Relaxed point defects in K11Zr26N39 (P-1)

Each is one defect in a periodic cell, named by the atoms that it adds and removes. Nearby atoms may have rearranged, and its site needn't be the most stable one. Unless it was free, the lattice is the bulk crystal's, which may come from another functional.

One interstitial H atom (HK11N39Zr26), relaxed in r2SCAN with the lattice free:
77
Lattice="0.0062 0.0248 9.1328 5.9406 10.2851 0.0317 -5.9445 10.2874 0.0237" pbc="T T T"
N 0.696 2.762 0.033
N -0.21 5.932 0.023
N -2.05 12.269 0.034
N 3.444 13.845 0.043
Zr -1.183 2.272 1.395
Zr 3.429 6.963 1.442
Zr -0.649 10.942 1.448
Zr -3.811 11.739 1.419
Zr -0.236 19.57 1.396
Zr 1.145 4.596 1.455
Zr -2.055 5.42 1.455
Zr 0.245 7.779 1.464
Zr -2.965 8.583 1.45
Zr 2.544 10.149 1.455
Zr 1.6 13.321 1.451
Zr -1.584 14.109 1.467
Zr 0.696 16.467 1.463
N 0.241 0.913 2.396
N -0.684 4.074 2.408
N 1.611 6.449 2.424
N -1.595 7.256 2.422
N 3.91 8.812 2.356
N 0.71 9.624 2.426
N -2.487 10.428 2.375
N 2.977 12.012 2.382
N -0.213 12.787 2.433
N -3.411 13.566 2.428
N 2.063 15.161 2.443
N -1.134 15.945 2.433
N 1.134 18.317 2.38
H 0.133 0.476 3.311
K 0.655 2.566 4.601
K -0.212 5.94 4.586
K -3.475 6.869 4.574
K 2.185 8.422 4.583
K -1.256 9.147 4.585
K 1.287 11.45 4.585
K -2.144 12.171 4.582
K 3.495 13.723 4.592
K 0.236 14.679 4.593
K -2.936 15.461 4.6
K -0.569 18.236 4.597
N 1.163 4.641 6.742
N -2.034 5.43 6.736
N 3.447 7.018 6.739
N 0.249 7.802 6.742
N -0.672 10.973 6.747
N -1.118 2.291 6.765
N -2.931 8.584 6.781
N 2.51 10.176 6.787
N -3.859 11.787 6.788
N 1.62 13.345 6.755
N -1.581 14.14 6.758
N 0.709 16.512 6.762
N -0.213 19.663 6.848
Zr 0.247 0.939 7.663
Zr -0.661 4.116 7.706
Zr 1.62 6.492 7.711
Zr -1.574 7.272 7.725
Zr 3.896 8.87 7.699
Zr 0.691 9.646 7.723
Zr -2.508 10.439 7.695
Zr 2.996 12.013 7.702
Zr -0.208 12.814 7.708
Zr -3.406 13.618 7.725
Zr 2.082 15.191 7.72
Zr -1.12 15.992 7.712
Zr 1.173 18.361 7.723
N -3.396 6.73 9.145
N -4.317 9.918 9.145
N 2.06 8.319 9.152
N -1.114 9.115 9.155
N 4.356 10.709 9.153
N 1.145 11.499 9.153
N 0.247 14.66 9.159
N -2.951 15.457 9.168
N -0.667 17.82 9.169
